Relaxed surfaces of Bi2CrV2WO14 (P-1)

Miller indices refer to the conventional cell with roughly a = 5.1 Å, b = 5.0 Å, c = 19.8 Å, alpha = 88.2°, beta = 96.3°, gamma = 89.7°. A slab's termination, or an adsorbate's site, needn't be the most stable one. Unless it was free, the lattice is the bulk crystal's, which may come from another functional.

A (001) slab (4 Bi, 2 Cr, 28 O, 4 V and 2 W atoms), relaxed in r2SCAN+rVV10:
40
Lattice="4.9192 0 0 0.0758 5.1528 0 0 0 33.3165" pbc="T T F"
O 2.792 2.451 7.353
O 4.12 4.958 7.365
O 1.319 0.706 8.783
V 2.277 2.265 8.806
O 0.804 3.257 8.937
W 4.75 4.897 8.922
O 3.768 1.256 9.724
O 3.264 3.741 9.786
O 0.527 4.568 11.178
O 1.789 1.81 11.492
Bi 3.952 2.717 11.51
V 1.393 0.325 12.233
O 2.858 4.582 12.846
O 0.306 0.755 13.473
O 0.224 3.283 14.145
O 2.651 1.936 14.323
Bi 3.851 5.12 14.846
Cr 1.333 2.56 15.139
O 0.618 1.387 16.045
O 1.893 3.781 16.059
O 3.102 1.372 17.257
O 4.377 3.766 17.272
Cr 3.662 2.593 18.178
Bi 1.144 0.033 18.47
O 2.344 3.217 18.994
O 4.771 1.869 19.171
O 4.688 4.398 19.844
O 2.137 0.57 20.47
V 3.602 4.827 21.083
Bi 1.043 2.436 21.806
O 3.206 3.343 21.825
O 4.468 0.585 22.138
O 1.731 1.412 23.53
O 1.227 3.897 23.592
W 0.245 0.256 24.394
O 4.191 1.896 24.38
V 2.718 2.888 24.511
O 3.676 4.447 24.533
O 0.875 0.195 25.952
O 2.203 2.701 25.963

A (001) slab (4 Bi, 2 Cr, 28 O, 4 V and 2 W atoms), relaxed in r2SCAN+rVV10:
40
Lattice="4.9192 0 0 0.0758 5.1528 0 0 0 33.4776" pbc="T T F"
O 2.618 3.489 7.24
O 3.95 0.573 7.393
Cr 3.176 4.612 8.236
Bi 0.598 2.04 8.605
O 1.758 0.138 9.008
O 4.185 3.807 9.294
O 4.145 1.202 9.987
O 1.617 2.571 10.564
V 3.002 1.665 11.174
O 2.587 0.189 11.916
Bi 0.499 4.429 11.901
O 3.913 2.579 12.247
O 1.179 3.405 13.633
O 0.604 0.738 13.682
W 4.616 2.246 14.496
O 3.635 3.876 14.491
O 3.057 1.276 14.626
V 2.168 4.878 14.611
O 0.339 2.18 16.051
O 1.633 4.702 16.058
O 2.809 2.432 17.419
O 4.103 4.953 17.426
O 1.309 0.705 18.852
V 2.274 2.256 18.867
O 0.806 3.258 18.986
W 4.745 4.888 18.981
O 3.761 1.243 19.795
O 3.262 3.728 19.845
O 0.529 4.554 21.23
O 1.779 1.792 21.561
Bi 3.943 2.705 21.577
V 1.364 0.316 22.303
O 2.825 4.562 22.914
O 0.22 0.779 23.491
O 0.257 3.327 24.183
O 2.608 1.843 24.47
Bi 3.844 5.094 24.873
Cr 1.266 2.522 25.242
O 0.416 1.408 26.085
O 1.824 3.645 26.238

A (001) slab (8 Bi, 4 Cr, 56 O, 8 V and 4 W atoms), relaxed in r2SCAN+rVV10 with the first 44 atoms held:
80
Lattice="4.9192 0 0 0.0758 5.1528 0 0 0 53.2508" pbc="T T F"
O 0.619 1.389 16.047
O 1.893 3.783 16.06
O 3.102 1.37 17.257
O 4.376 3.764 17.27
Cr 3.662 2.592 18.176
Bi 1.145 0.035 18.469
O 2.344 3.216 18.992
O 4.772 1.869 19.17
O 4.689 4.399 19.841
O 2.137 0.57 20.466
V 3.603 4.828 21.08
Bi 1.043 2.439 21.798
O 3.21 3.342 21.821
O 4.469 0.587 22.134
O 1.732 1.416 23.521
O 1.23 3.903 23.579
W 0.249 0.259 24.388
O 4.189 1.891 24.376
V 2.721 2.893 24.499
O 3.684 4.444 24.519
O 0.89 0.198 25.944
O 2.188 2.714 25.947
O 3.36 0.458 27.304
O 4.658 2.974 27.307
O 1.94 3.881 28.731
V 2.827 0.279 28.752
O 1.359 1.28 28.875
W 0.381 2.913 28.862
O 3.817 1.756 29.729
O 4.394 4.422 29.672
O 1.08 2.585 31.117
O 2.414 4.983 31.43
Bi 4.506 0.733 31.453
V 2.021 3.497 32.171
O 3.411 2.602 32.785
O 0.935 3.926 33.41
O 0.777 1.303 34.081
O 3.28 5.108 34.259
Bi 4.403 3.137 34.782
Cr 1.886 0.58 35.074
O 2.446 1.802 35.994
O 1.248 4.561 35.981
O 4.93 1.783 37.204
O 3.731 4.542 37.191
O 2.79 2.452 7.354
O 4.12 4.957 7.366
O 1.319 0.706 8.785
V 2.277 2.264 8.807
O 0.804 3.257 8.941
W 4.749 4.897 8.924
O 3.768 1.256 9.726
O 3.265 3.741 9.788
O 0.528 4.57 11.181
O 1.79 1.811 11.496
Bi 3.953 2.718 11.513
V 1.394 0.326 12.236
O 2.86 4.582 12.848
O 0.308 0.755 13.476
O 0.225 3.283 14.145
O 2.652 1.936 14.326
Bi 3.852 5.118 14.847
Cr 1.333 2.561 15.14
Cr 4.215 0.611 38.111
Bi 1.773 3.207 38.404
O 2.896 1.236 38.925
O 0.48 5.041 39.106
O 0.321 2.417 39.775
O 2.764 3.743 40.403
V 4.154 2.846 41.015
Bi 1.595 0.454 41.738
O 3.758 1.361 41.755
O 0.177 3.755 42.07
O 1.781 1.916 43.525
O 2.359 4.584 43.463
W 0.875 3.428 44.327
O 4.82 5.067 44.31
V 3.272 0.908 44.444
O 4.23 2.466 44.466
O 2.758 0.72 45.897
O 1.504 3.368 45.885
